Relaxed structures from a DFT study of antisite disorder in TiSi (Pnma); long-range order parameter 0.75, where 1 is ordered and 0 random

They can include metastable forms, forms that only their symmetry keeps from distorting, and reference structures, such as a clean host or a free molecule. Many lattices were held, and may come from another functional. Learned potentials proposed many of the starting structures, and made any amorphous part.

A periodic cell (96 Si and 96 Ti atoms), relaxed in PBEsol with the lattice free:
192
Lattice="-12.7692 0.0234 -0.0367 0.0254 -15.1508 0.1026 0.0418 -0.1044 14.8556" pbc="T T T"
Si -11.451 -11.989 0.13
Ti -11.314 -6.348 0.302
Ti -11.724 -14.381 0.546
Ti -11.722 -2.901 0.516
Si -9.972 -0.94 0.53
Si -9.728 -8.301 0.683
Si -3.201 -12.401 0.774
Ti -5.174 -10.494 0.815
Ti -5.213 -3.014 0.782
Si -3.648 -0.971 0.753
Ti -5.104 -13.957 0.945
Ti -11.813 -9.574 0.924
Si -3.386 -8.504 0.877
Si -3.317 -4.706 0.869
Si -9.677 -4.506 1
Ti -5.091 -6.526 1.062
Si -9.291 -10.689 1.348
Ti -8.234 -6.601 1.65
Si -6.393 -0.849 1.61
Ti -0.687 -11.934 1.672
Ti -0.433 -4.884 1.691
Si -0.309 -1.013 1.687
Ti -8.378 -14.281 1.802
Ti -2.115 -14.417 1.884
Si -6.819 -12.227 1.905
Si -6.636 -8.601 1.864
Si -6.7 -4.681 1.942
Si -8.455 -1.966 1.941
Ti -2.255 -6.612 2.049
Ti -2.165 -2.701 1.96
Si -12.563 -7.313 2.085
Si -2.96 -10.534 2.171
Si -10.653 -12.703 2.436
Ti -10.756 -0.841 2.966
Si -12.603 -14.145 3.066
Ti -1.14 -9.168 3.051
Si -12.488 -2.835 3.056
Ti -4.336 -12.366 3.247
Ti -10.464 -8.366 3.189
Ti -11.023 -5.061 3.236
Ti -4.385 -0.921 3.177
Si -6.102 -14.174 3.268
Ti -4.374 -4.724 3.274
Si -6.2 -2.776 3.303
Si -11.925 -10.687 3.368
Si -6.201 -10.408 3.436
Ti -4.286 -8.59 3.358
Si -6.09 -6.692 3.368
Si -8.765 -10.449 3.724
Si -8.805 -6.121 4.024
Si -9.419 -2.831 4.012
Si -9.41 -14.032 4.216
Ti -1.17 -0.981 4.24
Ti -7.572 -0.822 4.174
Si -2.885 -14.253 4.319
Ti -1.305 -4.426 4.287
Si -3.086 -2.733 4.336
Ti -1.072 -12.387 4.423
Ti -7.408 -12.457 4.487
Ti -0.307 -6.969 4.546
Si -2.881 -6.575 4.469
Si -2.777 -10.431 4.594
Ti -7.576 -8.335 4.554
Si -6.713 -4.724 4.818
Ti -10.436 -11.883 5.179
Ti -11.61 -2.528 5.466
Si -9.826 -0.81 5.482
Ti -11.703 -14.343 5.574
Si -10.022 -9.393 5.563
Si -9.977 -4.566 5.588
Ti -5.244 -14.266 5.693
Si -3.447 -12.471 5.747
Ti -5.06 -10.539 5.731
Ti -12.614 -9.706 5.7
Ti -10.517 -7.002 5.738
Ti -5.349 -2.718 5.734
Ti -5.11 -6.682 5.789
Si -3.609 -4.575 5.775
Si -3.508 -0.914 5.762
Ti -2.379 -8.478 6.082
Ti -12.451 -4.877 6.279
Ti -8.445 -2.652 6.427
Si -0.322 -0.962 6.631
Ti -8.466 -14.052 6.696
Si -0.027 -12.34 6.676
Si -6.36 -8.704 6.735
Si -6.757 -0.846 6.654
Si -6.51 -12.384 6.809
Ti -8.238 -10.628 6.817
Ti -2.017 -14.226 6.92
Ti -2.059 -6.101 6.943
Ti -2.068 -2.8 6.852
Si -8.575 -7.988 7.009
Si -12.683 -7.459 7.011
Ti -7.935 -5.381 6.965
Ti -2.08 -10.886 7.051
Si -10.403 -3.549 7.689
Ti -10.689 -0.907 7.931
Si -12.498 -14.278 8.148
Ti -10.585 -12.423 8.082
Ti -10.702 -8.799 8.149
Si -6.408 -2.991 8.066
Si -12.612 -2.9 8.101
Ti -4.27 -12.418 8.197
Si -12.502 -10.532 8.198
Si -5.973 -10.549 8.232
Ti -4.249 -8.675 8.17
Si -6.098 -6.782 8.237
Ti -4.464 -4.756 8.216
Ti -4.468 -1.065 8.166
Si -6.183 -14.264 8.272
Ti -11.327 -5.738 8.386
Si -1.516 -0.926 8.854
Si -8.958 -14.406 9.137
Si -9.134 -6.829 9.09
Si -8.769 -2.41 9.053
Si -9.212 -10.572 9.196
Ti -1.083 -8.584 9.153
Si -2.93 -6.74 9.239
Ti -1.154 -4.896 9.185
Si -2.986 -14.251 9.32
Ti -1.107 -12.421 9.32
Ti -7.391 -12.339 9.332
Ti -7.407 -8.771 9.317
Si -2.916 -2.965 9.257
Si -2.867 -10.529 9.361
Si -7.056 -4.891 9.636
Si -6.859 -1.103 9.685
Si -11.66 -13.546 10.271
Ti -11.326 -3.089 10.317
Si -9.702 -4.956 10.511
Si -10.154 -0.789 10.51
Si -9.612 -12.443 10.582
Ti -11.548 -10.543 10.611
Si -9.707 -8.712 10.64
Ti -11.466 -6.862 10.582
Ti -5.216 -6.752 10.645
Ti -5.252 -3.027 10.61
Ti -5.239 -14.34 10.697
Ti -5.192 -10.532 10.655
Si -3.413 -8.611 10.693
Si -3.352 -4.879 10.702
Si -3.502 -1.086 10.655
Si -3.457 -12.41 10.759
Si -0.302 -1.328 11.197
Si -0.197 -4.858 11.472
Ti -8.294 -3.024 11.544
Ti -8.254 -6.776 11.605
Ti -8.247 -14.41 11.709
Ti -2.086 -14.362 11.77
Si -6.538 -12.449 11.812
Si -0.3 -12.385 11.769
Ti -8.322 -10.55 11.758
Si -6.515 -8.67 11.817
Si -0.198 -8.657 11.76
Ti -2.006 -6.755 11.775
Ti -2.048 -10.5 11.851
Si -6.474 -4.96 11.967
Si -6.519 -1.073 11.965
Si -2.31 -2.92 12.089
Si -12.473 -14.706 12.836
Ti -10.683 -12.961 12.754
Si -12.448 -6.583 12.946
Ti -10.563 -4.885 12.916
Si -12.414 -2.989 12.889
Ti -10.583 -1.213 12.933
Ti -10.61 -8.34 13.018
Ti -4.265 -1.264 13.033
Ti -4.181 -4.705 13.079
Ti -4.137 -12.31 13.19
Si -5.976 -10.585 13.191
Ti -4.123 -8.83 13.156
Si -6.029 -3.01 13.194
Ti -12.469 -10.515 13.372
Ti -6.211 -14.251 13.564
Ti -6.139 -6.893 13.581
Si -9.907 -10.639 13.771
Si -8.881 -6.723 14.013
Ti -1.148 -4.757 13.997
Si -9.276 -3.053 14.034
Si -3.065 -14.483 14.147
Si -9.04 -14.359 14.138
Ti -1.056 -13.002 14.086
Ti -1.166 -1.181 14.126
Si -3.035 -6.676 14.175
Ti -7.719 -12.104 14.332
Ti -7.645 -9.118 14.297
Ti -7.522 -1.328 14.287
Ti -7.419 -4.697 14.36
Si -2.923 -2.944 14.371
Ti -2.195 -10.501 14.529
Ti -0.943 -8.119 14.518

A periodic cell (96 Si and 96 Ti atoms), relaxed in PBEsol with the lattice free:
192
Lattice="-12.7015 -0.049 -0.1647 -0.1665 -11.3358 -10.1197 0.0833 -11.192 9.9649" pbc="T T T"
Ti -5.464 -10.906 -9.67
Ti -8.58 -10.429 -8.408
Si -6.958 -12.372 -8.305
Ti -2.281 -10.025 -8.267
Ti -1.011 -12.251 -8.25
Si -4.726 -10.173 -7.327
Si -12.739 -14.23 -7.201
Ti -10.813 -8.693 -7.114
Ti -4.377 -12.586 -7.011
Ti -10.941 -12.418 -6.986
Si -12.672 -10.556 -7.019
Si -6.456 -14.086 -6.824
Ti -4.179 -7.854 -6.821
Si -7.064 -10.449 -6.396
Si -9.411 -6.908 -6.036
Si -9.203 -14.025 -5.885
Si -9.425 -10.572 -5.94
Ti -7.66 -16.052 -5.785
Si -2.989 -14.264 -5.779
Ti -1.256 -16.089 -5.724
Ti -2.738 -10.261 -5.741
Ti -0.862 -8.537 -5.719
Ti -1.097 -12.481 -5.501
Ti -2.394 -6.622 -5.477
Si -7.212 -8.205 -5.437
Si -12.103 -14.467 -4.902
Ti -11.645 -6.966 -4.66
Ti -11.784 -10.419 -4.552
Ti -5.297 -10.372 -4.644
Ti -5.34 -14.05 -4.497
Si -3.498 -12.319 -4.484
Si -9.933 -8.726 -4.54
Si -10.023 -15.904 -4.4
Si -10.068 -12.357 -4.389
Ti -5.089 -6.63 -4.446
Si -3.822 -16.106 -4.341
Ti -3.272 -8.648 -3.808
Si -6.73 -12.172 -3.497
Ti -8.568 -6.814 -3.517
Ti -8.409 -17.884 -3.435
Ti -2.229 -17.759 -3.311
Si -0.344 -16.147 -3.285
Si -6.63 -15.928 -3.332
Ti -2.039 -14.204 -3.3
Ti -8.446 -14.081 -3.304
Si -12.624 -12.596 -3.285
Ti -8.422 -10.325 -3.343
Ti -1.87 -10.897 -3.173
Si -6.508 -8.48 -3.239
Si -0.635 -8.538 -3.243
Ti -2.279 -6.403 -2.891
Si -12.585 -6.496 -2.409
Ti -5.333 -17.887 -2.304
Si -10.892 -17.173 -2.345
Ti -11.309 -14.681 -2.253
Si -6.424 -6.288 -2.29
Ti -10.706 -19.769 -2.166
Ti -10.728 -8.492 -2.106
Ti -10.704 -4.849 -2.122
Si -12.432 -2.995 -2.147
Ti -4.294 -12.168 -2.013
Si -12.449 -10.348 -1.974
Si -6.26 -3.011 -2.039
Ti -4.452 -20.324 -1.948
Ti -4.299 -15.563 -1.917
Si -6.17 -13.927 -1.947
Ti -10.529 -12.028 -1.918
Si -6.062 -10.341 -1.922
Ti -4.457 -4.761 -1.83
Si -0.373 -18.176 -1.592
Ti -4.591 -8.161 -1.569
Si -9.253 -21.64 -0.99
Si -9.036 -17.939 -0.983
Si -9.273 -6.607 -1.033
Si -3.11 -17.72 -0.916
Ti -7.379 -15.954 -0.859
Ti -1.186 -15.835 -0.868
Si -9.216 -13.993 -0.889
Si -9.207 -10.224 -0.877
Si -2.936 -10.216 -0.854
Si -2.931 -21.828 -0.783
Ti -7.289 -19.82 -0.799
Si -2.811 -13.91 -0.839
Ti -7.461 -12.099 -0.807
Ti -7.479 -8.416 -0.838
Ti -1.033 -12.141 -0.691
Ti -1.169 -8.353 -0.716
Ti -1.048 -4.759 -0.691
Ti -7.654 -4.661 -0.723
Si -9.546 -2.974 -0.66
Si -2.965 -3.017 -0.685
Ti -7.574 -1.234 -0.669
Ti -1.11 -1.171 -0.745
Si -2.997 -6.524 -0.537
Si -1.296 -19.881 -0.239
Si -11.923 -6.865 -0.171
Si -5.897 -6.465 -0.016
Ti -11.591 -17.791 0.264
Ti -11.759 -21.591 0.375
Si -9.837 -19.745 0.435
Si -9.836 -15.883 0.423
Ti -3.907 -19.748 0.475
Ti -5.333 -17.574 0.547
Ti -5.222 -13.966 0.451
Ti -11.528 -13.892 0.542
Ti -11.58 -10.302 0.46
Ti -5.239 -10.309 0.49
Si -9.86 -8.335 0.507
Ti -11.825 -2.705 0.475
Si -3.432 -15.797 0.581
Si -9.723 -12.089 0.597
Si -3.443 -12.09 0.582
Ti -5.329 -2.777 0.575
Ti -10.401 -5.089 0.682
Si -9.937 -0.956 0.668
Si -3.555 -8.405 0.794
Si -3.763 -4.799 0.795
Si -3.291 -1.153 0.778
Ti -8.404 -17.763 1.539
Si -6.613 -15.758 1.544
Si -0.196 -15.812 1.457
Si -6.357 -19.814 1.581
Ti -2.06 -17.76 1.571
Si -6.616 -12.14 1.593
Si -6.52 -8.444 1.642
Ti -8.312 -6.548 1.553
Ti -8.422 -14.033 1.701
Ti -2.041 -13.929 1.748
Ti -8.362 -10.218 1.669
Si -0.302 -8.391 1.724
Si -0.156 -4.801 1.715
Si -6.605 -4.612 1.682
Ti -8.585 -2.963 1.736
Si -0.176 -19.571 1.791
Si -0.269 -12.071 1.814
Ti -2.129 -10.289 1.863
Ti -2.089 -6.525 1.878
Ti -2.125 -3.179 1.859
Si -4.375 -13.181 2.806
Ti -10.664 -15.852 2.875
Ti -10.64 -8.355 2.922
Si -12.525 -17.669 3.027
Ti -10.604 -12.143 3.011
Si -4.898 -10.932 3.02
Si -12.381 -10.244 3.04
Si -12.398 -6.583 3.05
Si -6.159 -6.53 2.95
Si -6.218 -17.598 3.14
Ti -4.273 -15.854 3.107
Si -12.475 -14.06 3.131
Ti -4.381 -8.343 3.202
Ti -4.393 -4.605 3.227
Si -1.686 -15.837 3.339
Ti -10.69 -4.594 3.284
Si -8.156 -16.087 3.512
Si -6.485 -14.278 3.514
Si -6.837 -9.488 3.884
Ti -7.458 -11.965 3.987
Si -9.279 -10.169 4.04
Si -9.172 -6.547 4.065
Si -9.156 -13.972 4.206
Si -2.654 -13.895 4.329
Ti -1.143 -8.363 4.325
Si -2.922 -6.522 4.26
Ti -0.999 -11.984 4.404
Si -2.942 -10.185 4.382
Si -5.803 -6.519 5.255
Si -10.025 -16.044 5.414
Ti -11.39 -13.767 5.437
Ti -11.593 -6.715 5.449
Ti -5 -13.932 5.504
Ti -11.531 -10.229 5.492
Si -9.71 -8.345 5.493
Si -9.586 -12.031 5.601
Ti -5.323 -10.532 5.611
Ti -6.846 -15.799 5.729
Si -3.331 -15.838 5.694
Ti -0.353 -15.793 5.678
Si -3.386 -12.11 5.755
Ti -3.893 -8.193 5.841
Ti -7.067 -12.42 6.463
Ti -8.347 -10.055 6.631
Si -0.406 -8.429 6.736
Si -0.176 -12.08 6.792
Si -6.413 -8.457 6.76
Ti -8.769 -14.264 6.87
Ti -2.031 -13.923 6.885
Ti -2.055 -10.359 6.862
Ti -10.564 -12.127 7.989
Ti -4.3 -12.346 8.133
Si -6.236 -10.612 8.052
Si -12.479 -10.269 8.1

A periodic cell (96 Si and 96 Ti atoms), relaxed in PBEsol with the lattice free:
192
Lattice="6.3215 -11.0576 -0.1995 12.8359 7.4876 -0.0836 -0.1842 0.1623 15.1529" pbc="T T T"
Si 9.052 -0.802 0.125
Ti 7.554 -10.073 0.452
Ti 7.641 -6.432 0.526
Ti 13.972 -6.222 0.471
Si 9.567 -4.664 0.472
Si 15.721 -4.237 0.473
Ti 7.606 -2.952 0.45
Ti 13.788 -2.595 0.467
Si 15.576 -0.806 0.548
Ti 13.846 1.156 0.478
Si 9.407 -8.36 0.568
Ti 13.988 4.846 0.558
Si 2.892 -4.551 0.711
Si 9.514 3.021 0.685
Si 3.062 -0.937 0.795
Si 7.074 0.779 0.842
Ti 12.146 -4.434 1.504
Si 6.143 -8.239 1.62
Ti 10.555 -2.463 1.567
Si 12.336 -0.644 1.62
Si 12.439 3.025 1.65
Ti 10.738 -6.624 1.746
Si 6.218 -4.596 1.747
Ti 17.127 -2.511 1.683
Si 12.628 6.708 1.717
Ti 4.286 -6.428 1.785
Ti 4.365 -2.865 1.871
Si 6.241 -1.177 1.86
Si 6.375 2.804 1.933
Ti 10.777 4.991 1.851
Ti 4.454 0.884 2.082
Si 10.53 1.358 2.419
Ti 8.862 -0.642 2.559
Ti 8.74 -4.756 2.762
Ti 14.799 -4.369 2.926
Si 13.091 -6.203 2.99
Si 12.927 -2.55 2.986
Ti 14.731 -0.707 2.971
Ti 14.816 2.869 3.017
Si 6.743 -10.047 3.102
Ti 8.603 -8.287 3.071
Si 6.748 -6.448 3.106
Si 12.997 1.139 3.109
Ti 8.62 3.04 3.138
Si 13.11 4.825 3.145
Ti 2.154 -0.841 3.179
Ti 7.304 -2.837 3.441
Ti 6.903 0.763 3.476
Si 9.889 -2.559 3.956
Si 16.133 -2.546 3.992
Si 16.212 1.01 4.113
Ti 5.233 -8.238 4.193
Si 9.894 -6.308 4.218
Ti 5.173 -4.653 4.229
Ti 11.663 -4.432 4.201
Si 3.359 -2.835 4.202
Ti 11.551 -0.658 4.221
Ti 11.599 2.956 4.245
Ti 5.442 3.077 4.328
Si 9.899 4.912 4.301
Ti 11.708 6.722 4.314
Ti 5.374 -1.407 4.361
Si 9.506 0.914 4.523
Ti 4.336 0.914 4.995
Si 9.097 -4.181 5.392
Ti 7.506 -6.169 5.54
Ti 13.853 -6.221 5.482
Ti 13.813 -2.514 5.454
Ti 13.854 1.11 5.538
Ti 7.52 -10.013 5.589
Si 15.697 -4.296 5.64
Ti 8.448 -1.275 5.568
Si 2.89 -0.972 5.634
Si 15.678 -0.82 5.617
Ti 13.908 4.69 5.551
Si 9.385 -8.115 5.664
Si 2.889 -4.636 5.689
Si 9.344 3.036 5.674
Si 6.691 -3.305 5.849
Si 17.719 -2.445 5.939
Ti 7.429 1.37 5.892
Si 12.473 -4.333 6.623
Si 12.424 -0.688 6.644
Si 6.128 -7.964 6.657
Ti 10.57 -6.003 6.709
Si 5.214 -5.201 6.729
Ti 10.679 -2.537 6.663
Si 6.001 -0.671 6.725
Si 12.399 2.91 6.672
Si 12.581 6.566 6.731
Ti 4.259 -2.767 6.802
Si 5.769 3.009 6.799
Ti 10.557 1.068 6.852
Ti 10.724 4.82 6.859
Si 16.287 0.897 7.134
Si 4.008 1.033 7.549
Ti 8.447 -4.167 7.853
Si 12.972 -6.209 7.982
Ti 2.087 -0.858 8.025
Ti 14.819 2.924 8.019
Ti 8.383 2.968 7.995
Si 6.589 -10.088 8.127
Ti 8.4 -8.238 8.093
Si 6.918 -6.089 8.113
Ti 14.824 -4.279 8.072
Si 12.993 -2.543 8.136
Si 16.713 -2.468 8.066
Si 13.094 4.722 8.09
Si 6.5 -2.584 8.187
Ti 8.332 -0.653 8.16
Ti 14.749 -0.71 8.187
Si 12.96 1.154 8.174
Si 6.523 1.132 8.297
Si 5.661 -7.962 9.085
Si 9.657 -6.234 9.089
Si 9.798 -2.557 9.127
Ti 11.533 -0.682 9.102
Ti 11.532 -4.419 9.192
Si 3.442 -2.655 9.192
Si 9.676 1.227 9.293
Ti 5.095 2.895 9.28
Ti 11.51 3.001 9.309
Si 9.787 4.855 9.317
Ti 11.77 6.549 9.345
Ti 5.174 -4.515 9.35
Ti 5.127 -0.791 9.418
Si 16.085 1.263 9.478
Si 3.101 0.817 9.694
Si 12.685 -6.449 10.362
Si 9.102 -4.442 10.516
Si 16.026 -3.791 10.519
Si 13.033 4.682 10.51
Ti 7.221 -9.59 10.629
Ti 7.407 -6.397 10.579
Ti 7.393 -2.605 10.598
Ti 13.772 -2.355 10.63
Si 9.406 -0.791 10.607
Ti 7.407 0.739 10.603
Si 9.365 -8.152 10.687
Ti 13.713 1.198 10.687
Ti 8.492 3.117 10.658
Si 2.449 -4.096 10.77
Si 15.584 -0.618 10.812
Ti 2.102 -1.29 10.895
Si 14.65 -5.658 11.254
Si 5.069 -8.28 11.576
Si 12.521 -4.353 11.645
Ti 11.879 -0.608 11.664
Ti 10.57 -6.103 11.758
Si 6.013 -4.611 11.831
Ti 10.533 -2.837 11.775
Ti 10.224 1.447 11.84
Si 12.215 2.929 11.821
Si 12.475 6.967 11.822
Ti 4.292 -2.649 11.867
Si 6.033 -0.792 11.946
Ti 10.711 4.96 11.932
Ti 3.831 -5.946 12.041
Ti 5.665 2.629 11.974
Ti 3.959 0.597 12.059
Si 16.221 -2.344 12.584
Ti 8.478 -1.048 12.846
Ti 8.69 -8.306 13.065
Ti 6.475 -6.85 13.126
Ti 8.352 -4.586 13.06
Si 12.843 -2.424 13.11
Si 14.4 2.435 13.106
Si 13.206 4.978 13.13
Si 6.486 -9.652 13.162
Si 12.82 -6.321 13.155
Ti 14.645 -4.21 13.2
Si 6.584 -2.743 13.194
Ti 14.483 -0.458 13.19
Ti 8.557 3.344 13.328
Ti 7.235 1.04 13.422
Si 12.464 1.108 13.355
Ti 1.937 -0.529 13.478
Ti 11.538 -4.41 14.099
Si 9.815 -6.381 14.234
Si 9.697 -2.687 14.181
Si 3.286 -2.617 14.342
Si 9.75 1.305 14.28
Ti 4.738 -8.302 14.442
Ti 5.173 -4.506 14.418
Ti 11.365 -0.816 14.356
Si 16.099 1.222 14.37
Ti 11.591 3.316 14.362
Ti 11.662 6.886 14.387
Ti 5.249 -0.928 14.508
Si 9.854 5.143 14.457
Si 3.622 1.02 14.56
Ti 5.363 2.851 14.674
